Relaxed crystal structures

GaSe (R-3m), relaxed in r2SCAN+rVV10:
{"group": "R-3m", "cell": {"a": 3.765, "c": 24.05}, "sites": [["Ga", "6c", 0, 0, 0.0504], ["Se", "6c", 0, 0, 0.235]]}

GaAlSe2 (R3m), relaxed in r2SCAN+rVV10:
{"group": "R3m", "cell": {"a": 3.762, "c": 24.237}, "sites": [["Al", "3a", 0, 0, 0.0516], ["Ga", "3a", 0, 0, 0.9493], ["Se", "3a", 0, 0, 0.2344], ["Se", "3a", 0, 0, 0.7644]]}

InGa2Se3 (C2/m), relaxed in r2SCAN+rVV10:
{"group": "C2/m", "cell": {"a": 6.688, "b": 11.589, "c": 8.42, "beta": 105.28}, "sites": [["In", "4i", 0.0553, 0, 0.1678], ["Ga", "8j", 0.0499, 0.3339, 0.151], ["Se", "4i", 0.7404, 0, 0.3023], ["Se", "8j", 0.2791, 0.1802, 0.2998]]}

InGaSe2 (I4/mcm), relaxed in r2SCAN+rVV10:
{"group": "I4/mcm", "cell": {"a": 7.741, "c": 6.741}, "sites": [["Ga", "4a", 0, 0, 0.25], ["In", "4b", 0, 0.5, 0.25], ["Se", "8h", 0.1825, 0.6825, 0]]}

GaSe (R-3m), relaxed in optB88-vdW:
{"group": "R-3m", "cell": {"a": 3.83, "c": 24.143}, "sites": [["Ga", "6c", 0, 0, 0.0509], ["Se", "6c", 0, 0, 0.2339]]}

InGa2Se3 (C2/m), relaxed in r2SCAN+rVV10:
{"group": "C2/m", "cell": {"a": 20.049, "b": 3.847, "c": 9.494, "beta": 120.27}, "sites": [["In", "4i", 0.0388, 0, 0.1673], ["Ga", "4i", 0.7009, 0, 0.1487], ["Ga", "4i", 0.3703, 0, 0.1491], ["Se", "4i", 0.1905, 0, 0.3013], ["Se", "4i", 0.5122, 0, 0.3198], ["Se", "4i", 0.8426, 0, 0.2758]]}

GaAlSe2 (R3m), relaxed in optB88-vdW:
{"group": "R3m", "cell": {"a": 3.799, "c": 24.3}, "sites": [["Ga", "3a", 0, 0, 0], ["Al", "3a", 0, 0, 0.103], ["Se", "3a", 0, 0, 0.8164], ["Se", "3a", 0, 0, 0.6171]]}

GaSe (P-3m1), relaxed in r2SCAN+rVV10:
{"group": "P-3m1", "cell": {"a": 3.769, "c": 7.996}, "sites": [["Ga", "2c", 0, 0, 0.1516], ["Se", "2d", "1/3", "2/3", 0.2954]]}
